Relaxed structures from a DFT study of the step GeH3* → GeH* + H2(g) (at the two atoms of one dimer (Ge-GeH3 and Ge-H)) on otherwise H-covered Ge(001)-2×1

They can include metastable forms, forms that only their symmetry keeps from distorting, and reference structures, such as a clean host or a free molecule. Many lattices were held, and may come from another functional. Learned potentials proposed many of the starting structures, and made any amorphous part.

A slab (113 Ge and 50 H atoms), relaxed in r2SCAN+rVV10 with the first 64 atoms held:
163
Lattice="16.001 0 0 0 16.001 0 0 0 22" pbc="T T F"
H 2 0.829 4.75
H 6 0.829 4.75
H 10.001 0.829 4.75
H 14.001 0.829 4.75
H 2 3.171 4.75
H 6 3.171 4.75
H 10.001 3.171 4.75
H 14.001 3.171 4.75
H 2 4.829 4.75
H 6 4.829 4.75
H 10.001 4.829 4.75
H 14.001 4.829 4.75
H 2 7.171 4.75
H 6 7.171 4.75
H 10.001 7.171 4.75
H 14.001 7.171 4.75
H 2 8.83 4.75
H 6 8.83 4.75
H 10.001 8.83 4.75
H 14.001 8.83 4.75
H 2 11.172 4.75
H 6 11.172 4.75
H 10.001 11.172 4.75
H 14.001 11.172 4.75
H 2 12.83 4.75
H 6 12.83 4.75
H 10.001 12.83 4.75
H 14.001 12.83 4.75
H 2 15.172 4.75
H 6 15.172 4.75
H 10.001 15.172 4.75
H 14.001 15.172 4.75
Ge 2 2 5.75
Ge 6 2 5.75
Ge 10.001 2 5.75
Ge 14.001 2 5.75
Ge 2 6 5.75
Ge 6 6 5.75
Ge 10.001 6 5.75
Ge 14.001 6 5.75
Ge 2 10.001 5.75
Ge 6 10.001 5.75
Ge 10.001 10.001 5.75
Ge 14.001 10.001 5.75
Ge 2 14.001 5.75
Ge 6 14.001 5.75
Ge 10.001 14.001 5.75
Ge 14.001 14.001 5.75
Ge 0 2 7.164
Ge 4 2 7.164
Ge 8.001 2 7.164
Ge 12.001 2 7.164
Ge 0 6 7.164
Ge 4 6 7.164
Ge 8.001 6 7.164
Ge 12.001 6 7.164
Ge 0 10.001 7.164
Ge 4 10.001 7.164
Ge 8.001 10.001 7.164
Ge 12.001 10.001 7.164
Ge 0 14.001 7.164
Ge 4 14.001 7.164
Ge 8.001 14.001 7.164
Ge 12.001 14.001 7.164
Ge 4.032 0 8.579
Ge 7.97 0 8.579
Ge 12.033 0 8.579
Ge 15.97 0 8.579
Ge 4.032 4 8.579
Ge 7.969 4 8.578
Ge 12.032 4 8.578
Ge 15.97 4 8.579
Ge 4.031 8 8.579
Ge 7.969 8.001 8.579
Ge 12.031 8 8.578
Ge 15.97 8 8.579
Ge 4.031 12.001 8.579
Ge 7.969 12.001 8.578
Ge 12.033 12.001 8.578
Ge 15.97 12.001 8.579
Ge 2.001 0 9.913
Ge 10.001 0 9.913
Ge 2.001 4.001 9.913
Ge 10.001 3.999 9.911
Ge 2 8 9.913
Ge 10 8 9.912
Ge 2 12 9.913
Ge 10.001 12.002 9.909
Ge 6 0 10.081
Ge 14.001 0 10.081
Ge 6 4 10.082
Ge 14.001 4 10.08
Ge 6 8 10.08
Ge 14 8 10.08
Ge 6 12.001 10.081
Ge 14.002 12.001 10.08
Ge 2 2 11.283
Ge 10.001 2 11.283
Ge 2.001 6.001 11.284
Ge 10.002 5.999 11.281
Ge 2.001 10 11.284
Ge 10.003 10.002 11.278
Ge 2 14.001 11.283
Ge 10.001 14.001 11.282
Ge 6 2 11.549
Ge 14 2 11.549
Ge 6 6.001 11.55
Ge 14.001 6 11.547
Ge 6 10 11.547
Ge 14.001 10.001 11.547
Ge 6.001 14.001 11.548
Ge 14.001 14.001 11.549
Ge 0.116 2 12.846
Ge 3.884 2 12.846
Ge 8.117 2.001 12.845
Ge 11.885 2 12.847
Ge 0.116 6 12.846
Ge 3.885 6.001 12.848
Ge 8.118 6.004 12.843
Ge 11.885 5.998 12.844
Ge 0.116 10.001 12.845
Ge 3.885 10 12.848
Ge 8.119 9.997 12.836
Ge 11.885 10.003 12.844
Ge 0.116 14.001 12.846
Ge 3.884 14.001 12.846
Ge 8.117 14 12.844
Ge 11.884 14.001 12.846
Ge 0.75 0 14.112
Ge 3.25 0 14.112
Ge 8.752 0 14.112
Ge 11.251 0 14.113
Ge 0.75 4 14.112
Ge 3.249 4 14.113
Ge 8.751 4.002 14.111
Ge 11.251 4.001 14.113
Ge 0.749 8.001 14.111
Ge 3.249 8 14.114
Ge 8.743 8.003 14.124
Ge 11.245 8.001 14.103
Ge 0.75 12.001 14.112
Ge 3.25 12.001 14.113
Ge 8.748 11.997 14.107
Ge 11.249 12.001 14.112
H 0.209 -0.001 15.562
H 3.791 0 15.561
H 8.209 -0.001 15.561
H 11.792 0.001 15.562
H 0.208 4 15.561
H 3.791 4 15.562
H 8.208 3.996 15.56
H 11.792 4.002 15.563
H 0.208 8 15.561
H 3.782 8.001 15.566
H 11.779 8.002 15.556
H 0.209 12 15.561
H 3.791 12.001 15.562
H 8.204 11.998 15.556
H 11.789 12 15.562
H 6.415 8.031 16.439
Ge 7.944 8.009 16.405
H 8.436 6.756 17.131
H 8.473 9.241 17.14

A slab (113 Ge and 50 H atoms), relaxed in rev-vdW-DF2 with the first 64 atoms held:
163
Lattice="16.001 0 0 0 16.001 0 0 0 22" pbc="T T F"
H 2 0.829 4.75
H 6 0.829 4.75
H 10.001 0.829 4.75
H 14.001 0.829 4.75
H 2 3.171 4.75
H 6 3.171 4.75
H 10.001 3.171 4.75
H 14.001 3.171 4.75
H 2 4.829 4.75
H 6 4.829 4.75
H 10.001 4.829 4.75
H 14.001 4.829 4.75
H 2 7.171 4.75
H 6 7.171 4.75
H 10.001 7.171 4.75
H 14.001 7.171 4.75
H 2 8.83 4.75
H 6 8.83 4.75
H 10.001 8.83 4.75
H 14.001 8.83 4.75
H 2 11.172 4.75
H 6 11.172 4.75
H 10.001 11.172 4.75
H 14.001 11.172 4.75
H 2 12.83 4.75
H 6 12.83 4.75
H 10.001 12.83 4.75
H 14.001 12.83 4.75
H 2 15.172 4.75
H 6 15.172 4.75
H 10.001 15.172 4.75
H 14.001 15.172 4.75
Ge 2 2 5.75
Ge 6 2 5.75
Ge 10.001 2 5.75
Ge 14.001 2 5.75
Ge 2 6 5.75
Ge 6 6 5.75
Ge 10.001 6 5.75
Ge 14.001 6 5.75
Ge 2 10.001 5.75
Ge 6 10.001 5.75
Ge 10.001 10.001 5.75
Ge 14.001 10.001 5.75
Ge 2 14.001 5.75
Ge 6 14.001 5.75
Ge 10.001 14.001 5.75
Ge 14.001 14.001 5.75
Ge 0 2 7.164
Ge 4 2 7.164
Ge 8.001 2 7.164
Ge 12.001 2 7.164
Ge 0 6 7.164
Ge 4 6 7.164
Ge 8.001 6 7.164
Ge 12.001 6 7.164
Ge 0 10.001 7.164
Ge 4 10.001 7.164
Ge 8.001 10.001 7.164
Ge 12.001 10.001 7.164
Ge 0 14.001 7.164
Ge 4 14.001 7.164
Ge 8.001 14.001 7.164
Ge 12.001 14.001 7.164
Ge 4.029 0 8.621
Ge 7.972 0 8.621
Ge 12.03 0 8.621
Ge 15.972 0 8.622
Ge 4.029 4 8.621
Ge 7.971 4 8.621
Ge 12.031 3.999 8.62
Ge 15.973 4 8.621
Ge 4.029 8 8.621
Ge 7.971 8.001 8.621
Ge 12.029 8 8.621
Ge 15.972 8.001 8.622
Ge 4.03 12 8.622
Ge 7.971 12.001 8.62
Ge 12.03 12.001 8.62
Ge 15.973 12.001 8.621
Ge 2 0 10.002
Ge 10.001 0 10.001
Ge 2.001 4.001 10.001
Ge 10.001 3.999 9.998
Ge 2 8.001 10.002
Ge 10.001 8 10
Ge 2.001 12 10.001
Ge 10.001 12.001 9.998
Ge 6 0.001 10.154
Ge 14.001 -0.001 10.156
Ge 6 4.001 10.154
Ge 14.001 3.999 10.154
Ge 6 8.001 10.154
Ge 14 8 10.154
Ge 6.001 11.999 10.156
Ge 14.002 12.001 10.153
Ge 2.001 2 11.415
Ge 10.002 2.001 11.414
Ge 2.001 6 11.415
Ge 10.004 5.998 11.409
Ge 2.002 10 11.416
Ge 10.001 10.002 11.411
Ge 2 14.001 11.415
Ge 10.001 14.001 11.413
Ge 6 2.001 11.657
Ge 14.001 2 11.66
Ge 6.001 6.002 11.658
Ge 14.001 5.998 11.656
Ge 6.006 9.999 11.661
Ge 14.002 10.001 11.655
Ge 6 14.001 11.656
Ge 14 13.999 11.66
Ge 0.106 2 13.007
Ge 3.896 2 13.007
Ge 8.106 2.002 13.004
Ge 11.895 2 13.008
Ge 0.104 5.999 13.005
Ge 3.896 6 13.008
Ge 8.109 6.01 13
Ge 11.896 5.997 13.003
Ge 0.105 10.001 13.004
Ge 3.898 9.999 13.009
Ge 8.112 9.992 12.997
Ge 11.897 10.003 13.002
Ge 0.105 14 13.006
Ge 3.896 14 13.006
Ge 8.105 13.998 13.003
Ge 11.894 13.999 13.007
Ge 0.736 -0.001 14.317
Ge 3.265 -0.001 14.317
Ge 8.734 -0.001 14.315
Ge 11.263 -0.001 14.317
Ge 0.736 4 14.318
Ge 3.265 4 14.318
Ge 8.733 4.005 14.313
Ge 11.262 4.001 14.318
Ge 0.732 8 14.315
Ge 3.26 8 14.318
Ge 8.726 8.007 14.319
Ge 11.251 8.001 14.299
Ge 0.736 12 14.317
Ge 3.265 12 14.317
Ge 8.731 11.99 14.306
Ge 11.26 11.999 14.316
H 0.165 -0.002 15.78
H 3.837 0 15.779
H 8.162 -0.002 15.777
H 11.834 -0.001 15.78
H 0.164 4 15.78
H 3.838 4.002 15.78
H 8.161 3.999 15.776
H 11.833 4.005 15.781
H 0.161 7.999 15.778
H 3.824 8 15.783
H 11.807 8.002 15.77
H 0.164 11.999 15.78
H 3.837 12.003 15.78
H 8.157 11.99 15.768
H 11.828 11.997 15.78
H 6.358 8.04 16.635
Ge 7.899 8.009 16.613
H 8.386 6.739 17.338
H 8.438 9.245 17.359

A slab (113 Ge and 50 H atoms), relaxed in PBEsol with the first 64 atoms held:
163
Lattice="16.001 0 0 0 16.001 0 0 0 22" pbc="T T F"
H 2 0.829 4.75
H 6 0.829 4.75
H 10.001 0.829 4.75
H 14.001 0.829 4.75
H 2 3.171 4.75
H 6 3.171 4.75
H 10.001 3.171 4.75
H 14.001 3.171 4.75
H 2 4.829 4.75
H 6 4.829 4.75
H 10.001 4.829 4.75
H 14.001 4.829 4.75
H 2 7.171 4.75
H 6 7.171 4.75
H 10.001 7.171 4.75
H 14.001 7.171 4.75
H 2 8.83 4.75
H 6 8.83 4.75
H 10.001 8.83 4.75
H 14.001 8.83 4.75
H 2 11.172 4.75
H 6 11.172 4.75
H 10.001 11.172 4.75
H 14.001 11.172 4.75
H 2 12.83 4.75
H 6 12.83 4.75
H 10.001 12.83 4.75
H 14.001 12.83 4.75
H 2 15.172 4.75
H 6 15.172 4.75
H 10.001 15.172 4.75
H 14.001 15.172 4.75
Ge 2 2 5.75
Ge 6 2 5.75
Ge 10.001 2 5.75
Ge 14.001 2 5.75
Ge 2 6 5.75
Ge 6 6 5.75
Ge 10.001 6 5.75
Ge 14.001 6 5.75
Ge 2 10.001 5.75
Ge 6 10.001 5.75
Ge 10.001 10.001 5.75
Ge 14.001 10.001 5.75
Ge 2 14.001 5.75
Ge 6 14.001 5.75
Ge 10.001 14.001 5.75
Ge 14.001 14.001 5.75
Ge 0 2 7.164
Ge 4 2 7.164
Ge 8.001 2 7.164
Ge 12.001 2 7.164
Ge 0 6 7.164
Ge 4 6 7.164
Ge 8.001 6 7.164
Ge 12.001 6 7.164
Ge 0 10.001 7.164
Ge 4 10.001 7.164
Ge 8.001 10.001 7.164
Ge 12.001 10.001 7.164
Ge 0 14.001 7.164
Ge 4 14.001 7.164
Ge 8.001 14.001 7.164
Ge 12.001 14.001 7.164
Ge 4.033 0 8.591
Ge 7.968 0 8.59
Ge 12.034 0 8.591
Ge 15.969 0 8.591
Ge 4.033 4 8.591
Ge 7.969 4 8.59
Ge 12.034 4 8.59
Ge 15.969 4 8.59
Ge 4.033 8 8.59
Ge 7.968 8.001 8.59
Ge 12.033 8 8.59
Ge 15.969 8.001 8.59
Ge 4.034 12 8.591
Ge 7.968 12.001 8.591
Ge 12.034 12.001 8.59
Ge 15.969 12.001 8.59
Ge 2.001 0 9.936
Ge 10.001 0 9.936
Ge 2.001 4 9.936
Ge 10.001 4 9.935
Ge 2 8 9.935
Ge 10.001 8.001 9.935
Ge 2.001 12.001 9.936
Ge 10.001 12.001 9.935
Ge 6.001 0 10.103
Ge 14.001 0 10.104
Ge 6.001 4.001 10.104
Ge 14.001 4 10.103
Ge 6 8.001 10.104
Ge 14.001 8.001 10.103
Ge 6.001 12 10.105
Ge 14.002 12.001 10.103
Ge 2 2 11.32
Ge 10.001 2 11.32
Ge 2 6.001 11.32
Ge 10.002 6.001 11.319
Ge 2.001 10 11.32
Ge 10.001 10 11.319
Ge 2 14.001 11.32
Ge 10.001 14.001 11.319
Ge 6.001 2 11.581
Ge 14.001 2 11.581
Ge 6.001 6.001 11.581
Ge 14.001 6.001 11.58
Ge 6.004 10 11.584
Ge 14.002 10.001 11.579
Ge 6 14.001 11.58
Ge 14.001 14.001 11.581
Ge 0.114 2.001 12.89
Ge 3.887 2 12.89
Ge 8.115 2.001 12.89
Ge 11.887 2 12.89
Ge 0.114 6.001 12.89
Ge 3.887 6.001 12.89
Ge 8.117 6.008 12.889
Ge 11.887 6 12.89
Ge 0.114 10.001 12.89
Ge 3.887 10 12.891
Ge 8.119 9.993 12.885
Ge 11.887 10.002 12.889
Ge 0.114 14.001 12.891
Ge 3.886 14.001 12.89
Ge 8.114 13.999 12.889
Ge 11.886 14.001 12.89
Ge 0.75 0 14.165
Ge 3.249 0.001 14.165
Ge 8.752 -0.001 14.164
Ge 11.25 0 14.164
Ge 0.751 4.001 14.164
Ge 3.249 4.001 14.164
Ge 8.751 4.004 14.162
Ge 11.249 4 14.164
Ge 0.75 8.001 14.165
Ge 3.249 8 14.166
Ge 8.739 8.005 14.181
Ge 11.238 8.001 14.156
Ge 0.751 12.001 14.164
Ge 3.249 12.001 14.165
Ge 8.749 11.993 14.157
Ge 11.247 12 14.163
H 0.205 0 15.628
H 3.794 0.002 15.628
H 8.207 -0.001 15.628
H 11.795 0.001 15.628
H 0.206 4 15.628
H 3.794 4.002 15.628
H 8.208 4 15.627
H 11.794 4.002 15.628
H 0.205 8 15.629
H 3.798 8.001 15.629
H 11.778 8.002 15.623
H 0.206 11.999 15.628
H 3.794 12.003 15.629
H 8.205 11.992 15.622
H 11.79 12 15.628
H 6.41 8.036 16.507
Ge 7.947 8.006 16.469
H 8.441 6.741 17.188
H 8.49 9.241 17.206

A slab (113 Ge and 48 H atoms), relaxed in r2SCAN+rVV10 with the first 64 atoms held:
161
Lattice="16.001 0 0 0 16.001 0 0 0 21" pbc="T T F"
H 2 0.829 4.75
H 6 0.829 4.75
H 10.001 0.829 4.75
H 14.001 0.829 4.75
H 2 3.171 4.75
H 6 3.171 4.75
H 10.001 3.171 4.75
H 14.001 3.171 4.75
H 2 4.829 4.75
H 6 4.829 4.75
H 10.001 4.829 4.75
H 14.001 4.829 4.75
H 2 7.171 4.75
H 6 7.171 4.75
H 10.001 7.171 4.75
H 14.001 7.171 4.75
H 2 8.83 4.75
H 6 8.83 4.75
H 10.001 8.83 4.75
H 14.001 8.83 4.75
H 2 11.172 4.75
H 6 11.172 4.75
H 10.001 11.172 4.75
H 14.001 11.172 4.75
H 2 12.83 4.75
H 6 12.83 4.75
H 10.001 12.83 4.75
H 14.001 12.83 4.75
H 2 15.172 4.75
H 6 15.172 4.75
H 10.001 15.172 4.75
H 14.001 15.172 4.75
Ge 2 2 5.75
Ge 6 2 5.75
Ge 10.001 2 5.75
Ge 14.001 2 5.75
Ge 2 6 5.75
Ge 6 6 5.75
Ge 10.001 6 5.75
Ge 14.001 6 5.75
Ge 2 10.001 5.75
Ge 6 10.001 5.75
Ge 10.001 10.001 5.75
Ge 14.001 10.001 5.75
Ge 2 14.001 5.75
Ge 6 14.001 5.75
Ge 10.001 14.001 5.75
Ge 14.001 14.001 5.75
Ge 0 2 7.164
Ge 4 2 7.164
Ge 8.001 2 7.164
Ge 12.001 2 7.164
Ge 0 6 7.164
Ge 4 6 7.164
Ge 8.001 6 7.164
Ge 12.001 6 7.164
Ge 0 10.001 7.164
Ge 4 10.001 7.164
Ge 8.001 10.001 7.164
Ge 12.001 10.001 7.164
Ge 0 14.001 7.164
Ge 4 14.001 7.164
Ge 8.001 14.001 7.164
Ge 12.001 14.001 7.164
Ge 4.033 0.001 8.577
Ge 7.968 0 8.577
Ge 12.037 0.001 8.574
Ge 15.973 0.001 8.575
Ge 4.037 4.001 8.579
Ge 7.971 4.001 8.579
Ge 12.043 3.996 8.569
Ge 15.976 4 8.578
Ge 4.031 8.001 8.579
Ge 7.965 8.001 8.579
Ge 12.032 8.006 8.581
Ge 15.97 8.001 8.579
Ge 4.02 12.004 8.572
Ge 7.965 11.999 8.58
Ge 12.014 11.992 8.591
Ge 15.965 12.001 8.576
Ge 2.002 0.001 9.908
Ge 2.006 4.004 9.911
Ge 10.014 3.982 9.892
Ge 2 8.001 9.912
Ge 9.995 7.986 9.912
Ge 1.994 12.001 9.909
Ge 9.977 11.971 9.945
Ge 10.005 15.997 9.899
Ge 5.999 0.007 10.079
Ge 14.006 0.002 10.074
Ge 6.005 4.013 10.088
Ge 14.006 3.998 10.074
Ge 5.999 8.005 10.086
Ge 14.001 8.001 10.082
Ge 5.987 12.015 10.066
Ge 13.995 12.002 10.077
Ge 2.003 2.002 11.277
Ge 10.005 1.992 11.273
Ge 2.01 6.002 11.284
Ge 10.034 5.976 11.253
Ge 1.995 10.002 11.28
Ge 9.986 9.952 11.335
Ge 2.002 14.002 11.277
Ge 10.006 14.002 11.271
Ge 6.002 2.006 11.546
Ge 14.005 2 11.542
Ge 14.01 5.995 11.541
Ge 5.978 10.024 11.528
Ge 14 10.004 11.544
Ge 5.998 14.008 11.543
Ge 14.007 14.005 11.539
Ge 6.008 6.013 11.563
Ge 0.119 2.001 12.838
Ge 3.886 2.003 12.841
Ge 8.121 2.005 12.836
Ge 11.89 1.998 12.835
Ge 0.119 6 12.836
Ge 8.16 6.001 12.799
Ge 11.901 5.992 12.836
Ge 0.11 10.002 12.84
Ge 3.878 10.003 12.846
Ge 0.118 14.002 12.839
Ge 3.884 14.001 12.842
Ge 8.121 14.03 12.825
Ge 11.895 14.008 12.83
Ge 3.889 6.008 12.859
Ge 8.045 10.03 12.901
Ge 11.893 9.998 12.863
Ge 0.751 0.001 14.103
Ge 3.251 0.002 14.104
Ge 8.757 0.013 14.104
Ge 11.256 0.001 14.102
Ge 0.751 4.001 14.104
Ge 3.25 4.001 14.11
Ge 8.76 4.006 14.086
Ge 11.257 3.995 14.101
Ge 0.738 8.001 14.101
Ge 3.235 8.008 14.117
Ge 11.292 7.989 14.127
Ge 0.749 12.002 14.105
Ge 3.249 12.003 14.109
Ge 11.268 12.016 14.101
Ge 8.775 12.053 14.095
Ge 8.793 7.874 14.237
H 6.106 8.041 14.413
Ge 6.97 9.114 15.233
H 8.211 4.024 15.533
H 11.801 3.995 15.549
H 0.179 7.999 15.544
H 0.21 0.001 15.552
H 3.79 0.001 15.554
H 8.215 0.003 15.552
H 11.8 -0.001 15.55
H 0.207 4 15.552
H 3.787 3.993 15.561
H 3.73 8.022 15.581
H 11.875 7.973 15.561
H 0.204 12.004 15.553
H 3.789 12.002 15.559
H 11.801 12.023 15.553
H 8.258 12.078 15.551

A slab (113 Ge and 48 H atoms), relaxed in rev-vdW-DF2 with the first 64 atoms held:
161
Lattice="16.001 0 0 0 16.001 0 0 0 21" pbc="T T F"
H 2 0.829 4.75
H 6 0.829 4.75
H 10.001 0.829 4.75
H 14.001 0.829 4.75
H 2 3.171 4.75
H 6 3.171 4.75
H 10.001 3.171 4.75
H 14.001 3.171 4.75
H 2 4.829 4.75
H 6 4.829 4.75
H 10.001 4.829 4.75
H 14.001 4.829 4.75
H 2 7.171 4.75
H 6 7.171 4.75
H 10.001 7.171 4.75
H 14.001 7.171 4.75
H 2 8.83 4.75
H 6 8.83 4.75
H 10.001 8.83 4.75
H 14.001 8.83 4.75
H 2 11.172 4.75
H 6 11.172 4.75
H 10.001 11.172 4.75
H 14.001 11.172 4.75
H 2 12.83 4.75
H 6 12.83 4.75
H 10.001 12.83 4.75
H 14.001 12.83 4.75
H 2 15.172 4.75
H 6 15.172 4.75
H 10.001 15.172 4.75
H 14.001 15.172 4.75
Ge 2 2 5.75
Ge 6 2 5.75
Ge 10.001 2 5.75
Ge 14.001 2 5.75
Ge 2 6 5.75
Ge 6 6 5.75
Ge 10.001 6 5.75
Ge 14.001 6 5.75
Ge 2 10.001 5.75
Ge 6 10.001 5.75
Ge 10.001 10.001 5.75
Ge 14.001 10.001 5.75
Ge 2 14.001 5.75
Ge 6 14.001 5.75
Ge 10.001 14.001 5.75
Ge 14.001 14.001 5.75
Ge 0 2 7.164
Ge 4 2 7.164
Ge 8.001 2 7.164
Ge 12.001 2 7.164
Ge 0 6 7.164
Ge 4 6 7.164
Ge 8.001 6 7.164
Ge 12.001 6 7.164
Ge 0 10.001 7.164
Ge 4 10.001 7.164
Ge 8.001 10.001 7.164
Ge 12.001 10.001 7.164
Ge 0 14.001 7.164
Ge 4 14.001 7.164
Ge 8.001 14.001 7.164
Ge 12.001 14.001 7.164
Ge 4.031 0 8.619
Ge 7.97 0 8.62
Ge 12.035 0.001 8.618
Ge 15.977 0.001 8.619
Ge 4.038 4.002 8.624
Ge 7.971 4.001 8.623
Ge 12.042 3.995 8.612
Ge 15.981 4.001 8.621
Ge 4.03 8.002 8.622
Ge 7.964 8.001 8.622
Ge 12.034 8.006 8.622
Ge 15.975 8.001 8.621
Ge 4.018 12.002 8.617
Ge 7.966 11.999 8.623
Ge 12.007 11.992 8.635
Ge 15.967 12.001 8.619
Ge 2.003 0.002 9.999
Ge 2.009 4.006 10.003
Ge 10.014 3.977 9.98
Ge 2.003 8 10.004
Ge 9.998 7.982 9.996
Ge 1.993 12.001 10.001
Ge 9.973 11.966 10.039
Ge 10.004 15.995 9.99
Ge 14.007 0.003 10.149
Ge 14.008 3.996 10.148
Ge 5.988 12.012 10.143
Ge 13.993 12.004 10.147
Ge 6 0.006 10.154
Ge 6.006 4.018 10.168
Ge 5.997 8.005 10.163
Ge 14.004 7.999 10.155
Ge 2.005 2.003 11.411
Ge 10.005 1.989 11.409
Ge 2.015 6.004 11.422
Ge 10.045 5.973 11.382
Ge 1.996 10.002 11.415
Ge 2.003 14.002 11.411
Ge 10.005 14 11.404
Ge 9.989 9.943 11.469
Ge 14.012 5.993 11.649
Ge 5.989 10.021 11.648
Ge 14.001 10.006 11.648
Ge 14.008 14.006 11.648
Ge 6.004 2.007 11.657
Ge 14.007 2 11.654
Ge 6.011 6.017 11.683
Ge 5.998 14.007 11.654
Ge 0.111 2.003 13.002
Ge 3.898 2.004 13.004
Ge 8.111 2.007 13.002
Ge 11.902 1.998 12.998
Ge 0.108 6 12.997
Ge 3.901 6.013 13.03
Ge 8.163 6.022 12.958
Ge 11.916 5.991 12.999
Ge 0.096 10.003 13.001
Ge 3.889 10.002 13.012
Ge 11.908 9.997 13.023
Ge 0.108 14.004 13.001
Ge 3.895 14.002 13.006
Ge 8.111 14.024 12.988
Ge 11.905 14.009 12.99
Ge 8.047 9.993 13.067
Ge 0.739 0.002 14.312
Ge 3.267 0.003 14.312
Ge 8.742 0.011 14.312
Ge 11.271 0.001 14.309
Ge 0.736 4.004 14.313
Ge 3.265 4.001 14.32
Ge 8.748 4.018 14.287
Ge 11.274 3.995 14.308
Ge 0.71 8.002 14.309
Ge 3.235 8.01 14.33
Ge 11.306 7.989 14.331
Ge 0.731 12.003 14.311
Ge 3.259 12.004 14.317
Ge 8.759 12.031 14.288
Ge 11.283 12.015 14.302
Ge 8.782 7.87 14.467
H 6.072 7.993 14.561
Ge 6.885 9.113 15.41
H 8.169 4.033 15.747
H 0.166 0.001 15.773
H 3.837 0.003 15.775
H 8.171 0 15.774
H 0.16 4.002 15.773
H 3.832 3.991 15.784
H 11.85 3.996 15.768
H 0.111 7.999 15.761
H 3.748 8.03 15.813
H 11.929 7.974 15.774
H 0.155 12.005 15.772
H 3.828 12.004 15.78
H 11.844 12.021 15.769
H 8.221 12.062 15.762
H 11.846 15.998 15.77

A slab (113 Ge and 48 H atoms), relaxed in PBEsol with the first 64 atoms held:
161
Lattice="16.001 0 0 0 16.001 0 0 0 21" pbc="T T F"
H 2 0.829 4.75
H 6 0.829 4.75
H 10.001 0.829 4.75
H 14.001 0.829 4.75
H 2 3.171 4.75
H 6 3.171 4.75
H 10.001 3.171 4.75
H 14.001 3.171 4.75
H 2 4.829 4.75
H 6 4.829 4.75
H 10.001 4.829 4.75
H 14.001 4.829 4.75
H 2 7.171 4.75
H 6 7.171 4.75
H 10.001 7.171 4.75
H 14.001 7.171 4.75
H 2 8.83 4.75
H 6 8.83 4.75
H 10.001 8.83 4.75
H 14.001 8.83 4.75
H 2 11.172 4.75
H 6 11.172 4.75
H 10.001 11.172 4.75
H 14.001 11.172 4.75
H 2 12.83 4.75
H 6 12.83 4.75
H 10.001 12.83 4.75
H 14.001 12.83 4.75
H 2 15.172 4.75
H 6 15.172 4.75
H 10.001 15.172 4.75
H 14.001 15.172 4.75
Ge 2 2 5.75
Ge 6 2 5.75
Ge 10.001 2 5.75
Ge 14.001 2 5.75
Ge 2 6 5.75
Ge 6 6 5.75
Ge 10.001 6 5.75
Ge 14.001 6 5.75
Ge 2 10.001 5.75
Ge 6 10.001 5.75
Ge 10.001 10.001 5.75
Ge 14.001 10.001 5.75
Ge 2 14.001 5.75
Ge 6 14.001 5.75
Ge 10.001 14.001 5.75
Ge 14.001 14.001 5.75
Ge 0 2 7.164
Ge 4 2 7.164
Ge 8.001 2 7.164
Ge 12.001 2 7.164
Ge 0 6 7.164
Ge 4 6 7.164
Ge 8.001 6 7.164
Ge 12.001 6 7.164
Ge 0 10.001 7.164
Ge 4 10.001 7.164
Ge 8.001 10.001 7.164
Ge 12.001 10.001 7.164
Ge 0 14.001 7.164
Ge 4 14.001 7.164
Ge 8.001 14.001 7.164
Ge 12.001 14.001 7.164
Ge 4.032 0.001 8.59
Ge 7.968 0 8.589
Ge 12.036 0 8.588
Ge 15.973 0.001 8.588
Ge 4.037 4.001 8.593
Ge 7.969 4.001 8.592
Ge 12.048 3.997 8.582
Ge 15.977 4.001 8.592
Ge 4.032 8.001 8.591
Ge 7.964 8.001 8.591
Ge 12.038 8.006 8.593
Ge 15.972 8.001 8.593
Ge 4.019 12.004 8.584
Ge 7.964 12 8.592
Ge 12.013 11.993 8.607
Ge 15.965 12 8.591
Ge 2.002 0.001 9.937
Ge 2.007 4.005 9.942
Ge 10.016 3.978 9.915
Ge 2.002 8.001 9.942
Ge 9.999 7.979 9.931
Ge 1.995 12.001 9.94
Ge 10.004 15.994 9.928
Ge 9.975 11.966 9.974
Ge 6 0.007 10.103
Ge 14.006 0 10.097
Ge 6.004 4.014 10.111
Ge 14.008 4 10.101
Ge 5.998 8.004 10.106
Ge 14.005 7.999 10.108
Ge 5.985 12.02 10.085
Ge 13.996 12 10.103
Ge 2.005 2.002 11.32
Ge 10.008 1.99 11.314
Ge 2.016 6.004 11.33
Ge 10.041 5.973 11.291
Ge 2 10.002 11.326
Ge 2.002 14.002 11.321
Ge 10.004 13.998 11.312
Ge 9.993 9.942 11.371
Ge 6.005 2.008 11.579
Ge 14.009 1.998 11.574
Ge 6.011 6.013 11.595
Ge 14.014 5.996 11.581
Ge 5.984 10.027 11.552
Ge 14.003 10.002 11.582
Ge 5.997 14.009 11.576
Ge 14.008 14.004 11.573
Ge 8.162 6.006 12.84
Ge 0.118 2.002 12.888
Ge 3.892 2.003 12.889
Ge 8.122 2.007 12.883
Ge 11.896 1.998 12.88
Ge 0.123 6.004 12.89
Ge 3.9 6.008 12.909
Ge 11.903 5.996 12.888
Ge 0.112 9.999 12.895
Ge 3.892 10.006 12.895
Ge 8.047 10.015 12.93
Ge 11.897 9.996 12.915
Ge 0.116 14.002 12.889
Ge 3.887 14.003 12.891
Ge 8.117 14.027 12.875
Ge 11.895 14.008 12.875
Ge 8.766 4.011 14.139
Ge 8.766 12.034 14.14
Ge 0.752 0.002 14.162
Ge 3.25 0.003 14.162
Ge 8.757 0.013 14.159
Ge 11.255 0.002 14.156
Ge 0.753 4.002 14.163
Ge 3.251 4 14.166
Ge 11.261 3.995 14.155
Ge 0.753 8.001 14.166
Ge 3.256 8.011 14.175
Ge 11.271 7.99 14.186
Ge 0.75 12.001 14.165
Ge 3.25 12.004 14.166
Ge 11.261 12.017 14.153
Ge 8.77 7.874 14.294
H 6.085 8.028 14.359
Ge 6.907 9.137 15.211
H 0.208 0.001 15.624
H 3.794 0.002 15.625
H 8.212 0.005 15.621
H 11.802 -0.001 15.618
H 0.207 3.998 15.625
H 3.792 3.991 15.631
H 8.212 4.027 15.598
H 11.807 3.993 15.618
H 0.187 7.998 15.622
H 3.769 8.031 15.649
H 11.855 7.973 15.635
H 0.205 12.004 15.627
H 3.795 12.003 15.629
H 8.237 12.028 15.608
H 11.795 12.024 15.62
